Relaxed surfaces of Ba2In5As5 (Pnma)

Miller indices refer to the conventional cell with roughly a = 17.5 Å, b = 4.3 Å, c = 18.0 Å. A slab's termination, or an adsorbate's site, needn't be the most stable one. Unless it was free, the lattice is the bulk crystal's, which may come from another functional.

A (102) slab (20 As, 8 Ba and 20 In atoms), relaxed in RPBE with the first 20 atoms held:
48
Lattice="4.4104 0 0 0 40.6252 0 0 0 24.6717" pbc="T T F"
In 1.103 8.39 10.451
In 1.103 39.054 10.616
In 1.103 11.133 11.233
As 1.103 22.779 11.21
As 1.103 33.113 11.157
In 1.103 1.192 11.441
In 3.308 21.266 11.909
As 1.103 6.084 11.998
In 3.308 31.671 11.971
As 1.103 36.829 12.228
As 3.308 12.236 12.444
As 3.308 2.356 12.673
In 1.103 17.394 12.7
In 1.103 27.799 12.762
In 3.308 7.248 13.231
In 3.308 37.932 13.439
As 3.308 15.952 13.514
As 3.308 26.286 13.462
In 3.308 10.011 14.055
In 3.308 0.05 14.22
In 3.308 10.75 8.471
In 3.308 0.691 8.574
As 1.103 12.349 8.641
As 1.103 2.282 8.718
As 3.308 8.126 8.775
As 3.308 38.715 8.943
As 1.103 17.283 9.876
As 1.103 27.711 9.917
Ba 3.308 4.578 10.082
Ba 3.308 14.683 10.255
Ba 3.308 35.359 10.314
In 3.308 18.788 10.438
Ba 3.308 25.072 10.42
In 3.308 29.189 10.503
In 1.103 19.877 14.168
In 1.103 30.277 14.234
Ba 1.103 23.994 14.252
Ba 1.103 13.707 14.358
Ba 1.103 34.382 14.416
Ba 1.103 3.862 14.589
As 3.308 21.354 14.755
As 3.308 31.783 14.795
As 1.103 10.35 15.729
As 1.103 0.314 15.896
As 3.308 6.158 15.954
As 3.308 36.717 16.031
In 1.103 7.749 16.098
In 1.103 38.316 16.201

A (102) slab (20 As, 8 Ba and 20 In atoms), relaxed in RPBE with the first 29 atoms held:
48
Lattice="4.4104 0 0 0 40.6252 0 0 0 24.6717" pbc="T T F"
In 3.308 10.75 7.221
In 3.308 0.691 7.324
As 1.103 12.349 7.391
As 1.103 2.282 7.468
As 3.308 8.126 7.525
As 3.308 38.715 7.693
As 1.103 17.283 8.626
As 1.103 27.711 8.667
Ba 3.308 4.578 8.832
Ba 3.308 14.683 9.005
Ba 3.308 35.359 9.064
In 1.103 8.39 9.201
In 3.308 18.788 9.188
Ba 3.308 25.072 9.17
In 3.308 29.189 9.253
In 1.103 39.054 9.366
As 1.103 33.113 9.907
In 1.103 11.133 9.983
As 1.103 22.779 9.96
In 1.103 1.192 10.191
As 1.103 6.084 10.748
In 3.308 21.266 10.659
In 3.308 31.671 10.721
As 1.103 36.829 10.978
As 3.308 12.236 11.194
As 3.308 2.356 11.423
In 1.103 17.394 11.45
In 1.103 27.799 11.512
In 3.308 7.248 11.981
As 3.308 15.939 12.204
In 3.308 38.025 12.238
As 3.308 26.316 12.274
In 3.308 10.028 12.886
In 1.103 19.876 12.924
Ba 1.103 24.002 13.004
In 1.103 30.283 12.984
Ba 1.103 13.713 13.099
In 3.308 0.15 13.176
Ba 1.103 34.396 13.165
Ba 1.103 3.887 13.326
As 3.308 21.355 13.504
As 3.308 31.794 13.541
As 1.103 10.36 14.551
As 3.308 6.16 14.713
As 1.103 0.347 14.837
As 3.308 36.732 14.816
In 1.103 7.747 14.865
In 1.103 38.318 15.018

A (102) slab with N added as an adsorbate (40 As, 16 Ba, 40 In and 1 N atoms), relaxed in RPBE with the first 58 atoms held:
97
Lattice="8.8208 0 0 0 40.6252 0 0 0 24.6717" pbc="T T F"
In 3.308 10.75 7.221
In 7.718 10.75 7.221
In 3.308 0.691 7.324
In 7.718 0.691 7.324
As 1.103 12.349 7.391
As 5.513 12.349 7.391
As 1.103 2.282 7.468
As 5.513 2.282 7.468
As 3.308 8.126 7.525
As 7.718 8.126 7.525
As 3.308 38.715 7.693
As 7.718 38.715 7.693
As 1.103 17.283 8.626
As 5.513 17.283 8.626
As 1.103 27.711 8.667
As 5.513 27.711 8.667
Ba 3.308 4.578 8.832
Ba 7.718 4.578 8.832
Ba 3.308 14.683 9.005
Ba 7.718 14.683 9.005
Ba 3.308 35.359 9.064
Ba 7.718 35.359 9.064
In 1.103 8.39 9.201
In 5.513 8.39 9.201
In 3.308 18.788 9.188
In 7.718 18.788 9.188
Ba 3.308 25.072 9.17
Ba 7.718 25.072 9.17
In 3.308 29.189 9.253
In 7.718 29.189 9.253
In 1.103 39.054 9.366
In 5.513 39.054 9.366
As 1.103 33.113 9.907
As 5.513 33.113 9.907
In 1.103 11.133 9.983
In 5.513 11.133 9.983
As 1.103 22.779 9.96
As 5.513 22.779 9.96
In 1.103 1.192 10.191
In 5.513 1.192 10.191
As 1.103 6.084 10.748
As 5.513 6.084 10.748
In 3.308 21.266 10.659
In 7.718 21.266 10.659
In 3.308 31.671 10.721
In 7.718 31.671 10.721
As 1.103 36.829 10.978
As 5.513 36.829 10.978
As 3.308 12.236 11.194
As 7.718 12.236 11.194
As 3.308 2.356 11.423
As 7.718 2.356 11.423
In 1.103 17.394 11.45
In 5.513 17.394 11.45
In 1.103 27.799 11.512
In 5.513 27.799 11.512
In 3.308 7.248 11.981
In 7.718 7.248 11.981
As 3.308 15.943 12.202
As 7.718 15.958 12.215
In 3.308 38.01 12.232
In 7.718 38.022 12.234
As 3.308 26.308 12.27
As 7.718 26.308 12.269
In 7.719 10.029 12.891
In 1.104 19.878 12.935
In 5.512 19.878 12.935
In 3.308 10.036 13.015
Ba 1.103 24.001 13.002
Ba 5.513 24.001 13.002
In 1.103 30.282 12.984
In 5.513 30.282 12.984
Ba 1.092 13.674 13.114
Ba 5.523 13.676 13.114
In 3.308 0.164 13.159
In 7.719 0.184 13.16
Ba 1.102 34.425 13.194
Ba 5.514 34.425 13.194
Ba 1.206 4.131 13.39
Ba 5.412 4.134 13.392
As 3.308 21.364 13.506
As 7.718 21.361 13.505
As 3.308 31.78 13.537
As 7.718 31.78 13.537
N 3.309 5.706 13.722
As 1.056 10.557 14.543
As 5.562 10.558 14.542
As 7.717 6.356 14.702
As 1.103 0.257 14.81
As 5.513 0.257 14.809
As 3.308 36.655 14.796
As 7.718 36.655 14.797
In 1.102 38.243 15.002
In 5.514 38.243 15.002
In 1.1 7.972 15.211
In 5.511 7.974 15.211
As 3.307 6.304 15.495

A (102) slab with N added as an adsorbate (40 As, 16 Ba, 40 In and 1 N atoms, net moment 1 μB), relaxed in RPBE with the first 58 atoms held:
97
Lattice="8.8208 0 0 0 40.6252 0 0 0 24.6717" pbc="T T F"
In 3.308 10.75 7.221
In 7.718 10.75 7.221
In 3.308 0.691 7.324
In 7.718 0.691 7.324
As 1.103 12.349 7.391
As 5.513 12.349 7.391
As 1.103 2.282 7.468
As 5.513 2.282 7.468
As 3.308 8.126 7.525
As 7.718 8.126 7.525
As 3.308 38.715 7.693
As 7.718 38.715 7.693
As 1.103 17.283 8.626
As 5.513 17.283 8.626
As 1.103 27.711 8.667
As 5.513 27.711 8.667
Ba 3.308 4.578 8.832
Ba 7.718 4.578 8.832
Ba 3.308 14.683 9.005
Ba 7.718 14.683 9.005
Ba 3.308 35.359 9.064
Ba 7.718 35.359 9.064
In 1.103 8.39 9.201
In 5.513 8.39 9.201
In 3.308 18.788 9.188
In 7.718 18.788 9.188
Ba 3.308 25.072 9.17
Ba 7.718 25.072 9.17
In 3.308 29.189 9.253
In 7.718 29.189 9.253
In 1.103 39.054 9.366
In 5.513 39.054 9.366
As 1.103 33.113 9.907
As 5.513 33.113 9.907
In 1.103 11.133 9.983
In 5.513 11.133 9.983
As 1.103 22.779 9.96
As 5.513 22.779 9.96
In 1.103 1.192 10.191
In 5.513 1.192 10.191
As 1.103 6.084 10.748
As 5.513 6.084 10.748
In 3.308 21.266 10.659
In 7.718 21.266 10.659
In 3.308 31.671 10.721
In 7.718 31.671 10.721
As 1.103 36.829 10.978
As 5.513 36.829 10.978
As 3.308 12.236 11.194
As 7.718 12.236 11.194
As 3.308 2.356 11.423
As 7.718 2.356 11.423
In 1.103 17.394 11.45
In 5.513 17.394 11.45
In 1.103 27.799 11.512
In 5.513 27.799 11.512
In 3.308 7.248 11.981
In 7.718 7.248 11.981
As 3.31 15.893 12.138
As 7.717 15.927 12.167
In 3.308 38.025 12.233
In 7.718 38.025 12.233
As 3.308 26.307 12.274
As 7.718 26.31 12.275
In 3.309 10.026 12.895
In 7.718 10.031 12.864
In 1.126 19.875 12.964
In 5.492 19.875 12.963
Ba 1.1 24.015 13.002
Ba 5.515 24.014 13.002
In 1.103 30.284 12.986
In 5.513 30.284 12.986
In 3.308 0.149 13.174
In 7.718 0.149 13.174
Ba 1.103 34.408 13.174
Ba 5.513 34.408 13.174
Ba 1.101 3.895 13.315
Ba 5.514 3.896 13.316
Ba 1.154 13.636 13.354
Ba 5.462 13.618 13.366
As 7.719 21.339 13.495
As 3.309 21.381 13.516
As 3.308 31.79 13.539
As 7.718 31.79 13.54
N 3.318 15.018 13.698
As 1.094 10.309 14.56
As 5.522 10.305 14.561
As 3.307 6.131 14.69
As 7.719 6.116 14.711
As 1.103 0.325 14.83
As 5.513 0.325 14.83
As 3.308 36.714 14.799
As 7.718 36.713 14.799
In 1.097 7.706 14.86
In 5.517 7.703 14.862
In 1.103 38.299 15.013
In 5.513 38.299 15.013

A (102) slab with N added as an adsorbate (40 As, 16 Ba, 40 In and 1 N atoms, net moment 1 μB), relaxed in RPBE with the first 58 atoms held:
97
Lattice="8.8208 0 0 0 40.6252 0 0 0 24.6717" pbc="T T F"
In 3.308 10.75 7.221
In 7.718 10.75 7.221
In 3.308 0.691 7.324
In 7.718 0.691 7.324
As 1.103 12.349 7.391
As 5.513 12.349 7.391
As 1.103 2.282 7.468
As 5.513 2.282 7.468
As 3.308 8.126 7.525
As 7.718 8.126 7.525
As 3.308 38.715 7.693
As 7.718 38.715 7.693
As 1.103 17.283 8.626
As 5.513 17.283 8.626
As 1.103 27.711 8.667
As 5.513 27.711 8.667
Ba 3.308 4.578 8.832
Ba 7.718 4.578 8.832
Ba 3.308 14.683 9.005
Ba 7.718 14.683 9.005
Ba 3.308 35.359 9.064
Ba 7.718 35.359 9.064
In 1.103 8.39 9.201
In 5.513 8.39 9.201
In 3.308 18.788 9.188
In 7.718 18.788 9.188
Ba 3.308 25.072 9.17
Ba 7.718 25.072 9.17
In 3.308 29.189 9.253
In 7.718 29.189 9.253
In 1.103 39.054 9.366
In 5.513 39.054 9.366
As 1.103 33.113 9.907
As 5.513 33.113 9.907
In 1.103 11.133 9.983
In 5.513 11.133 9.983
As 1.103 22.779 9.96
As 5.513 22.779 9.96
In 1.103 1.192 10.191
In 5.513 1.192 10.191
As 1.103 6.084 10.748
As 5.513 6.084 10.748
In 3.308 21.266 10.659
In 7.718 21.266 10.659
In 3.308 31.671 10.721
In 7.718 31.671 10.721
As 1.103 36.829 10.978
As 5.513 36.829 10.978
As 3.308 12.236 11.194
As 7.718 12.236 11.194
As 3.308 2.356 11.423
As 7.718 2.356 11.423
In 1.103 17.394 11.45
In 5.513 17.394 11.45
In 1.103 27.799 11.512
In 5.513 27.799 11.512
In 3.308 7.248 11.981
In 7.718 7.248 11.981
As 3.308 15.941 12.209
As 7.718 15.941 12.209
As 3.308 26.31 12.271
As 7.718 26.31 12.271
In 7.742 37.901 12.286
In 3.232 38.044 12.319
In 3.311 10.027 12.883
In 7.717 10.028 12.882
In 1.103 19.878 12.926
In 5.513 19.878 12.926
Ba 1.102 23.999 13.003
Ba 5.513 23.999 13.004
In 1.096 30.267 12.986
In 5.506 30.269 12.986
In 7.477 0.065 13.061
Ba 1.103 13.714 13.087
Ba 5.513 13.714 13.086
In 3.356 0.254 13.218
Ba 1.096 34.369 13.179
Ba 5.496 34.352 13.186
Ba 5.515 3.98 13.29
Ba 1.158 3.744 13.517
As 3.308 21.361 13.501
As 7.718 21.361 13.501
As 3.299 31.768 13.542
As 7.713 31.771 13.54
N 1.78 1.277 14.393
As 1.104 10.364 14.541
As 5.514 10.372 14.547
As 3.319 6.179 14.715
As 7.719 6.168 14.712
As 3.292 36.583 14.777
As 7.682 36.562 14.778
As 5.48 0.199 14.922
In 1.104 7.752 14.856
In 5.522 7.763 14.883
In 5.492 38.157 15.016
In 1.073 38.194 15.147
As 0.558 0.329 15.273

A (102) slab with N added as an adsorbate (40 As, 16 Ba, 40 In and 1 N atoms, net moment 0.2 μB), relaxed in RPBE with the first 58 atoms held:
97
Lattice="8.8208 0 0 0 40.6252 0 0 0 24.6717" pbc="T T F"
In 3.308 10.75 7.221
In 7.718 10.75 7.221
In 3.308 0.691 7.324
In 7.718 0.691 7.324
As 1.103 12.349 7.391
As 5.513 12.349 7.391
As 1.103 2.282 7.468
As 5.513 2.282 7.468
As 3.308 8.126 7.525
As 7.718 8.126 7.525
As 3.308 38.715 7.693
As 7.718 38.715 7.693
As 1.103 17.283 8.626
As 5.513 17.283 8.626
As 1.103 27.711 8.667
As 5.513 27.711 8.667
Ba 3.308 4.578 8.832
Ba 7.718 4.578 8.832
Ba 3.308 14.683 9.005
Ba 7.718 14.683 9.005
Ba 3.308 35.359 9.064
Ba 7.718 35.359 9.064
In 1.103 8.39 9.201
In 5.513 8.39 9.201
In 3.308 18.788 9.188
In 7.718 18.788 9.188
Ba 3.308 25.072 9.17
Ba 7.718 25.072 9.17
In 3.308 29.189 9.253
In 7.718 29.189 9.253
In 1.103 39.054 9.366
In 5.513 39.054 9.366
As 1.103 33.113 9.907
As 5.513 33.113 9.907
In 1.103 11.133 9.983
In 5.513 11.133 9.983
As 1.103 22.779 9.96
As 5.513 22.779 9.96
In 1.103 1.192 10.191
In 5.513 1.192 10.191
As 1.103 6.084 10.748
As 5.513 6.084 10.748
In 3.308 21.266 10.659
In 7.718 21.266 10.659
In 3.308 31.671 10.721
In 7.718 31.671 10.721
As 1.103 36.829 10.978
As 5.513 36.829 10.978
As 3.308 12.236 11.194
As 7.718 12.236 11.194
As 3.308 2.356 11.423
As 7.718 2.356 11.423
In 1.103 17.394 11.45
In 5.513 17.394 11.45
In 1.103 27.799 11.512
In 5.513 27.799 11.512
In 3.308 7.248 11.981
In 7.718 7.248 11.981
As 3.308 15.938 12.215
As 7.718 15.938 12.215
As 3.307 26.307 12.267
As 7.718 26.286 12.268
In 3.307 38.024 12.275
In 7.718 38.015 12.27
In 5.571 30.332 12.849
In 3.308 10.023 12.887
In 7.718 10.023 12.887
In 1.103 19.872 12.936
In 5.512 19.871 12.936
In 1.041 30.332 12.853
Ba 1.101 24.013 13.002
Ba 5.513 24.013 13.003
Ba 1.103 13.707 13.091
Ba 5.513 13.707 13.091
In 3.307 0.187 13.163
In 7.717 0.177 13.15
Ba 1.102 3.861 13.343
Ba 5.514 3.862 13.343
Ba 1.141 34.457 13.39
Ba 5.472 34.464 13.396
As 3.308 21.347 13.504
As 7.718 21.347 13.504
As 7.716 31.799 13.546
As 3.307 31.598 13.8
N 3.307 33.358 14.047
As 1.103 10.361 14.548
As 5.513 10.361 14.548
As 3.308 6.16 14.703
As 7.718 6.16 14.703
As 1.095 0.499 14.787
As 5.519 0.499 14.787
In 1.103 7.745 14.864
In 5.513 7.745 14.864
As 7.718 36.916 14.927
As 3.306 36.951 14.942
In 1.1 38.497 15.111
In 5.514 38.495 15.111

A (102) slab with N added as an adsorbate (40 As, 16 Ba, 40 In and 1 N atoms, net moment 0.6 μB), relaxed in RPBE with the first 58 atoms held:
97
Lattice="8.8208 0 0 0 40.6252 0 0 0 24.6717" pbc="T T F"
In 3.308 10.75 7.221
In 7.718 10.75 7.221
In 3.308 0.691 7.324
In 7.718 0.691 7.324
As 1.103 12.349 7.391
As 5.513 12.349 7.391
As 1.103 2.282 7.468
As 5.513 2.282 7.468
As 3.308 8.126 7.525
As 7.718 8.126 7.525
As 3.308 38.715 7.693
As 7.718 38.715 7.693
As 1.103 17.283 8.626
As 5.513 17.283 8.626
As 1.103 27.711 8.667
As 5.513 27.711 8.667
Ba 3.308 4.578 8.832
Ba 7.718 4.578 8.832
Ba 3.308 14.683 9.005
Ba 7.718 14.683 9.005
Ba 3.308 35.359 9.064
Ba 7.718 35.359 9.064
In 1.103 8.39 9.201
In 5.513 8.39 9.201
In 3.308 18.788 9.188
In 7.718 18.788 9.188
Ba 3.308 25.072 9.17
Ba 7.718 25.072 9.17
In 3.308 29.189 9.253
In 7.718 29.189 9.253
In 1.103 39.054 9.366
In 5.513 39.054 9.366
As 1.103 33.113 9.907
As 5.513 33.113 9.907
In 1.103 11.133 9.983
In 5.513 11.133 9.983
As 1.103 22.779 9.96
As 5.513 22.779 9.96
In 1.103 1.192 10.191
In 5.513 1.192 10.191
As 1.103 6.084 10.748
As 5.513 6.084 10.748
In 3.308 21.266 10.659
In 7.718 21.266 10.659
In 3.308 31.671 10.721
In 7.718 31.671 10.721
As 1.103 36.829 10.978
As 5.513 36.829 10.978
As 3.308 12.236 11.194
As 7.718 12.236 11.194
As 3.308 2.356 11.423
As 7.718 2.356 11.423
In 1.103 17.394 11.45
In 5.513 17.394 11.45
In 1.103 27.799 11.512
In 5.513 27.799 11.512
In 3.308 7.248 11.981
In 7.718 7.248 11.981
As 3.308 15.943 12.212
As 7.718 15.942 12.211
As 3.308 26.305 12.267
As 7.718 26.304 12.267
In 7.718 37.926 12.257
In 3.308 38.152 12.323
In 3.308 10.027 12.881
In 7.719 10.029 12.88
In 1.103 19.877 12.929
In 5.513 19.878 12.929
Ba 1.103 24.004 13.003
Ba 5.513 24.004 13.003
In 1.1 30.263 12.985
In 5.515 30.263 12.985
Ba 1.103 13.698 13.096
Ba 5.512 13.696 13.097
In 7.717 0.041 13.241
Ba 1.116 34.369 13.174
Ba 5.5 34.368 13.173
N 3.311 2.328 13.286
Ba 1.181 3.879 13.404
Ba 5.441 3.881 13.402
As 3.308 21.358 13.503
As 7.718 21.358 13.503
As 3.308 31.753 13.541
As 7.718 31.759 13.539
In 3.309 0.213 13.909
As 1.103 10.413 14.533
As 5.513 10.413 14.532
As 3.309 6.248 14.739
As 7.719 6.228 14.733
As 7.718 36.459 14.745
As 3.308 36.517 14.828
In 1.093 7.808 14.889
In 5.524 7.808 14.889
In 1.078 38.03 15.103
In 5.537 38.029 15.104
As 0.932 0.031 15.169
As 5.684 0.03 15.173

A (102) slab (40 As, 16 Ba and 40 In atoms), relaxed in RPBE with the first 58 atoms held:
96
Lattice="8.8208 0 0 0 40.6252 0 0 0 24.6717" pbc="T T F"
In 3.308 10.75 7.221
In 7.718 10.75 7.221
In 3.308 0.691 7.324
In 7.718 0.691 7.324
As 1.103 12.349 7.391
As 5.513 12.349 7.391
As 1.103 2.282 7.468
As 5.513 2.282 7.468
As 3.308 8.126 7.525
As 7.718 8.126 7.525
As 3.308 38.715 7.693
As 7.718 38.715 7.693
As 1.103 17.283 8.626
As 5.513 17.283 8.626
As 1.103 27.711 8.667
As 5.513 27.711 8.667
Ba 3.308 4.578 8.832
Ba 7.718 4.578 8.832
Ba 3.308 14.683 9.005
Ba 7.718 14.683 9.005
Ba 3.308 35.359 9.064
Ba 7.718 35.359 9.064
In 1.103 8.39 9.201
In 5.513 8.39 9.201
In 3.308 18.788 9.188
In 7.718 18.788 9.188
Ba 3.308 25.072 9.17
Ba 7.718 25.072 9.17
In 3.308 29.189 9.253
In 7.718 29.189 9.253
In 1.103 39.054 9.366
In 5.513 39.054 9.366
As 1.103 33.113 9.907
As 5.513 33.113 9.907
In 1.103 11.133 9.983
In 5.513 11.133 9.983
As 1.103 22.779 9.96
As 5.513 22.779 9.96
In 1.103 1.192 10.191
In 5.513 1.192 10.191
As 1.103 6.084 10.748
As 5.513 6.084 10.748
In 3.308 21.266 10.659
In 7.718 21.266 10.659
In 3.308 31.671 10.721
In 7.718 31.671 10.721
As 1.103 36.829 10.978
As 5.513 36.829 10.978
As 3.308 12.236 11.194
As 7.718 12.236 11.194
As 3.308 2.356 11.423
As 7.718 2.356 11.423
In 1.103 17.394 11.45
In 5.513 17.394 11.45
In 1.103 27.799 11.512
In 5.513 27.799 11.512
In 3.308 7.248 11.981
In 7.718 7.248 11.981
As 3.308 15.94 12.21
As 7.718 15.938 12.208
In 3.308 38.027 12.233
In 7.718 38.028 12.232
As 3.308 26.311 12.274
As 7.718 26.311 12.273
In 3.308 10.024 12.88
In 7.718 10.031 12.887
In 1.102 19.878 12.925
In 5.513 19.878 12.925
Ba 1.103 24.003 13.004
Ba 5.513 24.003 13.004
In 1.103 30.286 12.985
In 5.513 30.286 12.985
Ba 1.103 13.718 13.088
Ba 5.513 13.718 13.088
In 3.308 0.149 13.175
In 7.718 0.15 13.174
Ba 1.103 34.399 13.173
Ba 5.513 34.399 13.173
Ba 1.106 3.893 13.32
Ba 5.509 3.893 13.32
As 3.308 21.357 13.502
As 7.718 21.358 13.502
As 3.308 31.796 13.539
As 7.718 31.795 13.539
As 1.106 10.353 14.547
As 5.51 10.353 14.547
As 3.308 6.145 14.709
As 7.718 6.156 14.708
As 1.102 0.341 14.831
As 5.513 0.341 14.831
As 3.308 36.726 14.804
As 7.718 36.725 14.803
In 1.107 7.741 14.861
In 5.509 7.741 14.861
In 1.102 38.311 15.012
In 5.513 38.311 15.012

A (102) slab (40 As, 16 Ba and 40 In atoms), relaxed in r2SCAN+rVV10:
96
Lattice="4.2967 0 0 0 39.5007 0 0 0 32.5164" pbc="T T F"
In 3.223 10.142 8.522
As 1.074 11.705 8.637
In 3.223 0.823 8.757
As 3.223 7.561 8.81
As 1.074 2.362 8.938
As 3.223 37.78 9.029
As 1.074 16.609 9.663
As 1.074 27.148 9.764
Ba 3.223 14.043 10.073
In 3.223 18.213 10.121
Ba 3.223 24.596 10.08
Ba 3.223 4.542 10.237
Ba 3.223 34.671 10.344
In 3.223 28.623 10.423
In 1.074 7.861 10.47
As 1.074 22.319 10.667
In 1.074 38.133 10.682
In 1.074 10.547 11.198
As 1.074 32.474 11.184
In 3.223 20.87 11.258
In 1.074 1.293 11.603
In 3.223 31.072 11.818
As 1.074 5.83 12.299
As 1.074 36.029 12.334
As 3.223 11.678 12.354
In 1.074 16.769 12.368
In 1.074 27.061 12.509
As 3.223 2.417 12.833
As 3.223 15.389 13.198
As 3.223 25.569 13.162
In 3.223 6.982 13.424
In 3.223 37.07 13.531
In 1.074 19.04 13.932
As 3.223 20.6 13.997
Ba 1.074 23.105 13.995
In 3.223 9.662 14.084
In 3.223 0.199 14.339
In 1.074 29.236 14.286
Ba 1.074 13.123 14.406
Ba 1.074 33.403 14.534
As 3.223 30.832 14.564
Ba 1.074 3.677 15.036
As 1.074 10.054 15.666
In 3.223 16.239 15.747
In 3.223 26.098 15.792
As 1.074 0.336 15.959
As 3.223 35.797 15.979
As 3.223 6.123 16.109
As 1.074 17.73 16.408
As 1.074 27.556 16.538
As 3.223 23.517 16.558
In 1.074 37.255 16.725
In 1.074 7.614 16.77
As 3.223 13.799 16.851
Ba 3.223 20.176 17.48
Ba 3.223 29.951 17.983
As 1.074 32.522 17.952
Ba 3.223 10.73 18.11
In 1.074 23.654 18.177
In 3.223 34.118 18.231
In 1.074 14.191 18.433
Ba 3.223 0.747 18.521
As 1.074 3.253 18.519
In 3.223 4.813 18.585
In 1.074 26.284 18.985
In 1.074 16.871 19.093
As 1.074 8.464 19.318
As 1.074 37.785 19.355
As 1.074 21.436 19.683
In 3.223 36.293 20.007
In 3.223 7.084 20.149
As 1.074 12.174 20.162
As 3.223 18.023 20.217
As 3.223 27.325 20.182
In 1.074 32.282 20.698
In 3.223 22.56 20.913
In 1.074 2.983 21.259
In 3.223 13.306 21.318
As 3.223 30.88 21.333
As 3.223 1.534 21.849
In 3.223 25.22 21.835
In 3.223 15.992 22.046
In 1.074 34.731 22.094
Ba 1.074 28.683 22.172
Ba 1.074 19.31 22.279
In 1.074 5.64 22.396
Ba 1.074 9.81 22.443
Ba 1.074 38.758 22.437
As 3.223 36.206 22.753
As 3.223 7.244 22.854
As 1.074 25.574 23.488
As 3.223 21.491 23.578
As 1.074 16.292 23.706
In 1.074 23.03 23.76
As 3.223 12.148 23.879
In 1.074 13.711 23.995

A (311) slab (80 As, 32 Ba and 80 In atoms), relaxed in r2SCAN+rVV10:
192
Lattice="18.5086 0 0 -2.9924 21.5929 0 0 0 30.2942" pbc="T T F"
As 15.775 10.482 7.773
In 16.738 6.474 8.291
Ba 16.57 13.525 8.581
As 14.095 15.794 8.703
In 15.964 17.55 8.696
In 12.863 20.013 8.937
As 15.625 20.168 8.999
As 14.96 0.889 9.137
Ba 18.223 1.912 9.395
In -0.812 9.742 9.354
As 6.956 0.329 9.49
Ba 13.135 3.579 9.567
In 12.616 7.409 9.641
As -0.406 16.37 9.553
As 10.712 5.653 9.747
In 12.281 17.376 9.698
In 9.435 9.877 9.775
As 8.504 12.319 9.844
As 0.202 5.019 9.873
As 12.163 9.973 9.931
In -0.357 20.811 9.946
Ba 11.823 13.341 9.971
In 3.787 19.359 10.025
Ba 6.934 15.127 10.084
As 10.02 16.157 10.122
In 9.824 21.105 10.098
In 14.813 10.52 10.201
As 2.876 1.777 10.287
As 0.352 12.009 10.331
As 10.895 1.282 10.394
As 6.302 18.473 10.358
As 14.796 6.301 10.483
Ba 8.385 3.464 10.631
In 8.854 7.295 10.612
Ba 3.358 5.059 10.706
As 6.514 6.199 10.737
In 6.236 11.048 10.654
In 0.295 7.511 10.788
As 2.84 8.476 10.801
In 8.97 18.489 10.802
As 4.352 12.864 10.972
In 0.304 18.369 11.059
In 6.054 21.129 11.069
As 14.841 12.981 11.314
In 5.223 1.013 11.426
Ba 1.752 14.778 11.407
In 5.422 8.454 11.469
In 2.411 10.963 11.618
In 15.076 20.042 11.697
In 15.006 0.92 11.902
In 15.443 8.458 12.026
Ba 15.593 16.064 11.952
As 2.744 18.002 12.03
As 13.068 18.367 12.194
In -1.31 12.304 12.419
As 17.63 0.974 12.543
Ba 16.996 4.546 12.568
In 11.709 9.854 12.608
In 8.544 12.426 12.599
As 13.885 3.18 12.7
In 1.839 1.756 12.797
As 5.944 3.144 12.852
Ba 12.112 5.922 12.949
In 11.568 1.856 12.959
As 9.651 8.201 13.125
As -1.422 18.924 13.093
As 7.475 14.811 13.238
In 11.31 20.119 13.249
In 2.641 20.503 13.2
As -0.821 7.63 13.309
As 11.19 12.425 13.272
Ba 10.751 15.888 13.367
In 5.132 13.465 13.496
Ba 5.761 17.622 13.513
As 1.826 4.292 13.624
As 9.034 18.724 13.551
As 9.778 3.69 13.743
As -0.566 14.586 13.745
As 5.344 21.019 13.682
In 13.874 12.914 13.789
Ba 7.335 5.965 14.009
As 13.617 8.665 14.041
In 7.945 10.064 14.007
Ba 2.483 7.577 14.154
As 5.607 8.808 14.173
In -0.807 10.174 14.164
As 1.897 10.937 14.34
In 7.813 1.973 14.36
In 8.023 21.093 14.362
As 3.368 15.242 14.519
In -0.698 21.149 14.479
As 13.883 15.467 14.652
In 4.12 3.536 14.814
In 4.557 11.139 14.907
Ba 0.878 17.335 14.975
In 1.436 13.452 15.101
In 17.072 0.861 15.194
Ba 14.639 18.571 15.319
In 13.952 3.174 15.387
In 14.389 10.777 15.48
As 1.633 20.438 15.642
In 16.214 14.757 15.815
As 12.149 20.664 15.775
In 10.695 12.339 15.934
In 7.494 14.813 15.932
As 16.612 3.376 15.954
In 0.807 4.138 16.13
As 12.901 5.505 16.122
Ba 16.026 6.735 16.14
In 10.564 4.249 16.287
As 4.892 5.648 16.253
Ba 11.174 8.348 16.286
In 4.634 1.398 16.506
As -2.426 21.32 16.549
As 8.731 10.623 16.551
As 10.172 14.886 16.612
As 16.682 10.021 16.671
As 6.482 17.181 16.743
In 13.377 0.848 16.798
Ba 9.755 18.284 16.781
Ba 4.765 20.017 16.928
As 7.318 1.888 17.022
As 0.821 6.682 16.985
In 4.206 15.786 17.045
In 12.875 15.402 17.095
As 8.042 21.094 17.056
As 8.857 6.112 17.169
As -1.57 16.981 17.202
Ba 6.396 8.391 17.345
In 6.941 12.457 17.335
As 12.565 11.169 17.442
In 16.67 12.556 17.497
As 4.624 11.133 17.594
In 9.965 1.887 17.696
In 6.8 4.459 17.686
Ba 1.513 9.767 17.727
As 0.879 13.339 17.751
In 1.31 2.009 17.875
As 2.448 17.538 18.1
In 3.065 5.854 18.268
As 12.772 17.904 18.264
Ba -0.077 19.841 18.342
In 3.502 13.392 18.393
In 0.44 15.863 18.597
In 16.097 3.349 18.676
In 13.087 5.859 18.825
In 13.286 13.3 18.869
Ba 13.764 21.128 18.887
As 3.667 1.331 18.98
In 9.462 14.777 19.226
In 15.212 17.537 19.235
As 14.156 1.449 19.322
As 15.668 5.837 19.493
In -0.295 6.802 19.506
In 6.546 17.416 19.492
In 12.273 3.264 19.64
As 11.995 8.113 19.558
Ba 15.151 9.254 19.588
In 9.654 7.018 19.682
Ba 10.124 10.848 19.663
As 3.713 8.012 19.811
As 7.614 13.03 19.901
As 9.215 17.432 19.937
As 18.156 2.303 19.963
As 15.633 12.536 20.007
In 3.696 3.793 20.093
In 5.692 14.801 20.196
As 5.497 19.749 20.172
Ba 8.582 20.779 20.21
Ba 6.685 0.972 20.323
In 15.873 15.094 20.348
In 11.729 16.546 20.27
As 6.346 4.339 20.363
As -0.202 9.294 20.421
As 10.005 1.993 20.45
In 9.074 4.436 20.52
As 7.796 8.659 20.547
In 3.235 18.53 20.596
In 5.892 6.904 20.653
Ba 5.373 10.734 20.727
As -2.586 19.536 20.741
As 11.552 13.984 20.804
In 0.812 4.571 20.94
Ba 0.286 12.4 20.899
As 3.549 13.423 21.157
As -0.109 15.737 21.295
In 2.653 15.893 21.357
In -0.448 18.356 21.598
As 1.421 20.111 21.591
Ba 1.939 0.787 21.713
In 1.77 7.839 22.003
As 2.733 3.831 22.521
